Relaxed point defects in SrCrO4 (I41/a)

Each is one defect in a periodic cell, named by the atoms that it adds and removes. Nearby atoms may have rearranged, and its site needn't be the most stable one. Unless it was free, the lattice is the bulk crystal's, which may come from another functional.

F in place of one O atom (Cr10FO39Sr10, charge -1, atomic moments summing to 1.8 μB), loosely relaxed in r2SCAN:
60
Lattice="7.7836 2.5945 -6.1629 -2.5945 7.7836 -6.1629 7.7836 2.5945 6.1629" pbc="T T T"
O 7.236 10.36 -9.88
O 5.752 7.827 -8.628
Sr 7.768 6.462 -7.752
Cr 5.185 9.063 -7.698
O 6.428 4.447 -6.761
O 3.928 8.496 -6.797
O 9.13 8.507 -6.792
O 6.43 9.6 -6.761
O 1.249 7.061 -5.566
O 3.928 5.895 -5.536
O 9.108 5.921 -5.533
O 6.418 7.018 -5.541
O 9.189 11.068 -5.545
O 11.659 12.206 -5.531
Sr 2.548 3.824 -4.632
Sr 7.777 3.88 -4.618
Cr 0.015 6.51 -4.625
Cr 5.173 6.459 -4.619
Cr 10.354 6.488 -4.619
Sr 2.595 9.108 -4.629
Sr 7.775 9.077 -4.634
Cr 10.41 11.644 -4.614
O 4.64 2.514 -3.706
O 5.736 5.219 -3.693
O 0.602 5.301 -3.685
O 10.932 5.253 -3.695
O 4.617 7.715 -3.707
O 9.808 7.742 -3.702
F 5.783 10.306 -3.673
O 10.957 10.406 -3.68
O 2.018 2.503 -2.465
O 7.241 2.537 -2.46
O 3.151 5.219 -2.459
O 8.342 5.233 -2.488
O 7.211 7.722 -2.479
O 8.328 10.4 -2.462
O 2.048 7.733 -2.448
O 12.399 7.71 -2.436
Cr 7.791 6.479 -1.558
Cr 2.58 1.27 -1.538
Sr 5.212 3.854 -1.503
Sr 10.342 3.883 -1.496
Cr 2.598 6.471 -1.543
Cr 12.99 6.467 -1.536
Sr 5.199 9.04 -1.534
Sr 10.375 9.071 -1.537
O 1.326 0.711 -0.622
O 3.82 1.843 -0.621
O 6.554 5.919 -0.625
O 11.761 5.875 -0.62
O 3.852 7.017 -0.624
O 9.043 7.041 -0.65
O 6.457 3.279 0.619
O 3.799 4.448 0.61
O 9.156 4.428 0.621
O 6.556 8.507 0.634
Cr 7.745 3.976 1.48
Sr 5.226 6.443 1.555
O 7.225 5.284 2.454
O 5.807 2.653 3.696

F in place of one O atom (Cr10FO39Sr10, atomic moments summing to 0.9 μB), loosely relaxed in r2SCAN:
60
Lattice="7.7836 2.5945 -6.1629 -2.5945 7.7836 -6.1629 7.7836 2.5945 6.1629" pbc="T T T"
O 7.238 10.343 -9.871
O 5.741 7.85 -8.603
Sr 7.767 6.475 -7.735
Cr 5.181 9.093 -7.683
O 6.44 4.454 -6.777
O 3.919 8.539 -6.785
O 9.124 8.519 -6.797
O 6.417 9.645 -6.746
O 1.24 7.047 -5.557
O 3.942 5.936 -5.547
O 9.123 5.935 -5.537
O 6.437 7.037 -5.544
O 9.129 11.109 -5.531
O 11.624 12.215 -5.539
Sr 2.607 3.897 -4.628
Sr 7.779 3.889 -4.625
Cr 0.002 6.495 -4.624
Cr 5.187 6.49 -4.625
Cr 10.376 6.48 -4.619
Sr 7.818 9.041 -4.634
Sr 2.573 9.09 -4.626
Cr 10.374 11.672 -4.615
O 4.638 2.546 -3.699
O 5.733 5.243 -3.701
O 10.931 5.234 -3.698
O 0.574 5.268 -3.697
O 4.634 7.743 -3.711
O 9.834 7.733 -3.699
F 5.807 10.335 -3.721
O 10.924 10.428 -3.69
O 1.994 2.501 -2.504
O 7.243 2.557 -2.452
O 3.151 5.231 -2.459
O 8.336 5.24 -2.469
O 2.052 7.74 -2.451
O 7.225 7.731 -2.457
O 8.322 10.41 -2.471
O 12.41 7.735 -2.445
Cr 2.569 1.281 -1.561
Cr 12.996 6.485 -1.552
Sr 5.21 3.88 -1.518
Sr 10.36 3.89 -1.526
Cr 2.595 6.479 -1.543
Cr 7.79 6.484 -1.542
Sr 5.185 9.046 -1.527
Sr 10.378 9.085 -1.537
O 1.323 0.724 -0.64
O 3.806 1.86 -0.646
O 6.555 5.925 -0.611
O 11.763 5.893 -0.638
O 3.842 7.024 -0.617
O 9.045 7.039 -0.634
O 3.831 4.438 0.618
O 9.086 4.485 0.645
O 6.532 8.523 0.633
O 6.489 3.31 0.658
Cr 7.76 3.983 1.489
Sr 5.177 6.487 1.556
O 7.173 5.236 2.423
O 5.812 2.674 3.671

F in place of one O atom (Cr10FO39Sr10, charge +1), loosely relaxed in HSE06:
60
Lattice="7.7836 2.5945 -6.1629 -2.5945 7.7836 -6.1629 7.7836 2.5945 6.1629" pbc="T T T"
O 7.246 10.294 -9.877
O 5.724 7.87 -8.566
Sr 7.79 6.522 -7.672
Cr 5.178 9.112 -7.666
O 6.452 4.449 -6.814
O 9.136 8.535 -6.797
O 3.923 8.586 -6.766
O 6.399 9.673 -6.733
O 9.168 5.949 -5.526
O 3.965 5.985 -5.545
O 1.217 6.983 -5.544
O 6.451 7.048 -5.528
O 9.077 11.151 -5.52
O 11.576 12.209 -5.534
Sr 7.78 3.89 -4.626
Sr 2.658 3.974 -4.634
Cr -0.018 6.451 -4.62
Cr 5.201 6.522 -4.626
Cr 10.42 6.465 -4.621
Sr 2.515 8.995 -4.626
Sr 7.888 8.994 -4.62
Cr 10.33 11.691 -4.622
O 4.621 2.563 -3.718
O 0.528 5.211 -3.713
O 10.946 5.217 -3.716
O 5.722 5.278 -3.714
O 9.897 7.709 -3.704
O 4.658 7.772 -3.725
F 5.816 10.389 -3.685
O 10.864 10.453 -3.705
O 1.977 2.486 -2.515
O 3.132 5.252 -2.457
O 12.467 7.741 -2.466
O 8.294 10.414 -2.471
O 7.237 2.558 -2.429
O 8.331 5.233 -2.443
O 2.053 7.729 -2.445
O 7.243 7.706 -2.427
Cr 2.559 1.28 -1.573
Sr 5.16 3.9 -1.581
Sr 10.388 3.879 -1.572
Cr 13.017 6.49 -1.581
Cr 2.589 6.485 -1.543
Cr 7.788 6.464 -1.525
Sr 5.177 9.02 -1.493
Sr 10.38 9.083 -1.536
O 1.331 0.728 -0.654
O 3.792 1.844 -0.672
O 11.785 5.917 -0.686
O 6.56 5.906 -0.602
O 3.822 7.02 -0.623
O 9.036 6.992 -0.618
O 6.611 3.35 0.629
O 3.882 4.405 0.634
O 6.512 8.511 0.647
O 8.986 4.483 0.664
Cr 7.767 3.95 1.529
Sr 5.091 6.552 1.552
O 7.191 5.137 2.411
O 5.834 2.698 3.634

F in place of one O atom (Cr10FO39Sr10, atomic moments summing to 0.9 μB), relaxed in HSE06:
60
Lattice="7.7836 2.5945 -6.1629 -2.5945 7.7836 -6.1629 7.7836 2.5945 6.1629" pbc="T T T"
O 7.242 10.336 -9.882
O 5.737 7.862 -8.592
Sr 7.772 6.479 -7.732
Cr 5.184 9.094 -7.684
O 6.43 4.448 -6.788
O 3.931 8.549 -6.796
O 9.134 8.526 -6.804
O 6.407 9.64 -6.752
O 1.229 7.04 -5.552
O 3.952 5.942 -5.539
O 9.132 5.937 -5.525
O 6.425 7.03 -5.534
O 9.141 11.115 -5.522
O 11.615 12.212 -5.526
Sr 2.612 3.902 -4.621
Sr 7.779 3.889 -4.627
Cr 0.003 6.499 -4.625
Cr 5.185 6.49 -4.624
Cr 10.374 6.48 -4.62
Sr 7.831 9.033 -4.639
Sr 2.566 9.084 -4.621
Cr 10.376 11.67 -4.615
O 4.645 2.533 -3.709
O 10.925 5.247 -3.708
O 0.566 5.28 -3.707
O 5.729 5.255 -3.71
O 4.642 7.735 -3.72
O 9.84 7.722 -3.706
F 5.797 10.345 -3.726
O 10.921 10.439 -3.696
O 2.003 2.492 -2.491
O 3.141 5.243 -2.451
O 8.33 5.249 -2.456
O 8.312 10.418 -2.464
O 7.248 2.55 -2.438
O 2.06 7.727 -2.443
O 7.23 7.722 -2.449
O 12.42 7.723 -2.435
Cr 2.571 1.28 -1.561
Cr 12.996 6.482 -1.55
Sr 5.195 3.884 -1.527
Sr 10.371 3.885 -1.533
Cr 2.594 6.479 -1.542
Cr 7.79 6.487 -1.545
Sr 5.176 9.036 -1.513
Sr 10.378 9.085 -1.538
O 1.333 0.728 -0.653
O 3.797 1.85 -0.655
O 6.566 5.93 -0.623
O 11.772 5.899 -0.648
O 3.831 7.016 -0.624
O 9.034 7.03 -0.643
O 3.819 4.43 0.626
O 6.544 8.529 0.643
O 6.49 3.324 0.663
O 9.08 4.476 0.652
Cr 7.757 3.985 1.48
Sr 5.174 6.491 1.552
O 7.183 5.23 2.412
O 5.805 2.681 3.682

F in place of one O atom (Cr10FO39Sr10, charge -1, atomic moments summing to 1.8 μB), loosely relaxed in HSE06:
60
Lattice="7.7836 2.5945 -6.1629 -2.5945 7.7836 -6.1629 7.7836 2.5945 6.1629" pbc="T T T"
O 7.238 10.357 -9.897
O 5.746 7.837 -8.627
Sr 7.769 6.465 -7.754
Cr 5.184 9.055 -7.707
O 6.421 4.44 -6.771
O 3.939 8.484 -6.826
O 9.138 8.514 -6.795
O 6.415 9.579 -6.783
O 1.24 7.065 -5.563
O 3.943 5.895 -5.528
O 9.106 5.916 -5.517
O 6.402 7.009 -5.531
O 9.223 11.066 -5.536
O 11.663 12.205 -5.512
Sr 2.535 3.796 -4.634
Sr 7.776 3.883 -4.618
Cr 0.02 6.521 -4.629
Cr 5.172 6.454 -4.616
Cr 10.34 6.489 -4.616
Sr 2.618 9.136 -4.631
Sr 7.768 9.093 -4.648
Cr 10.424 11.64 -4.609
O 4.653 2.493 -3.712
O 5.737 5.231 -3.7
O 0.597 5.328 -3.696
O 10.919 5.272 -3.7
O 4.624 7.696 -3.713
O 9.794 7.733 -3.709
F 5.767 10.305 -3.681
O 10.964 10.415 -3.682
O 8.332 5.254 -2.472
O 7.22 7.719 -2.467
O 8.326 10.41 -2.452
O 2.033 2.488 -2.45
O 7.251 2.522 -2.45
O 3.14 5.227 -2.447
O 2.062 7.714 -2.437
O 12.398 7.701 -2.421
Cr 7.791 6.49 -1.56
Cr 2.583 1.264 -1.538
Sr 5.22 3.859 -1.485
Sr 10.343 3.875 -1.487
Cr 2.598 6.464 -1.539
Cr 12.986 6.47 -1.531
Sr 5.18 9.027 -1.524
Sr 10.38 9.069 -1.537
O 9.032 7.053 -0.667
O 1.337 0.713 -0.639
O 3.808 1.829 -0.63
O 6.573 5.939 -0.636
O 11.77 5.881 -0.626
O 3.844 7.003 -0.63
O 6.426 3.287 0.604
O 3.768 4.445 0.62
O 9.186 4.403 0.608
O 6.573 8.519 0.642
Cr 7.739 3.999 1.471
Sr 5.23 6.429 1.556
O 7.222 5.305 2.458
O 5.794 2.663 3.714

One interstitial He atom (Cr4HeO16Sr4), relaxed in r2SCAN with the lattice free:
25
Lattice="2.5788 -2.5996 -6.2018 -0.0002 0.0006 -12.4039 5.2122 5.2541 -0.0002" pbc="T T T"
Sr 2.623 -1.359 -17.078
Cr 5.23 1.374 -17.025
O 3.192 0.048 -14.987
O 7.264 2.586 -14.856
Sr 5.241 3.937 -13.971
O 3.886 1.851 -13.172
O 6.579 3.404 -11.77
O 3.842 -0.731 -11.731
He 2.63 1.313 -11.367
Sr 5.226 1.379 -10.876
Cr 2.619 -1.352 -10.822
O 2.042 -0.187 -9.821
O 3.23 2.808 -9.823
O 4.658 -0.026 -8.784
O 5.798 2.688 -8.654
Sr 2.635 1.31 -7.722
Cr 5.241 3.937 -7.74
O 1.267 -0.755 -6.814
O 4.002 3.375 -6.815
O 6.481 1.871 -5.57
O 4.006 0.754 -5.528
O 0.608 -0.036 -3.769
O 4.664 2.658 -3.769
Cr 2.635 1.309 -1.688
O 1.383 0.768 -0.77
